Relaxed structures from a DFT study of gaseous ZrH2Cl; name: chlorodihydridozirconium

They can include metastable forms and fragments. An ion may have rearranged or come apart. Learned potentials proposed many of the starting structures.

The cation of ZrH2Cl (1 Cl, 2 H and 1 Zr atoms, charge +1, singlet), relaxed in ωB97X-D3(BJ):
4
pbc="F F F"
Zr 0.063 -0.101 -0.62
H 0.293 -1.641 0.255
H -1.602 0.451 -0.284
Cl 1.245 1.291 0.649

The anion of ZrH2Cl (1 Cl, 2 H and 1 Zr atoms, charge -1, triplet), relaxed in ωB97X-D3(BJ):
4
pbc="F F F"
Zr -0.022 -0.024 -0.01
H 0.234 -1.966 0.018
H -1.843 0.32 -0.649
Cl 1.632 1.671 0.642
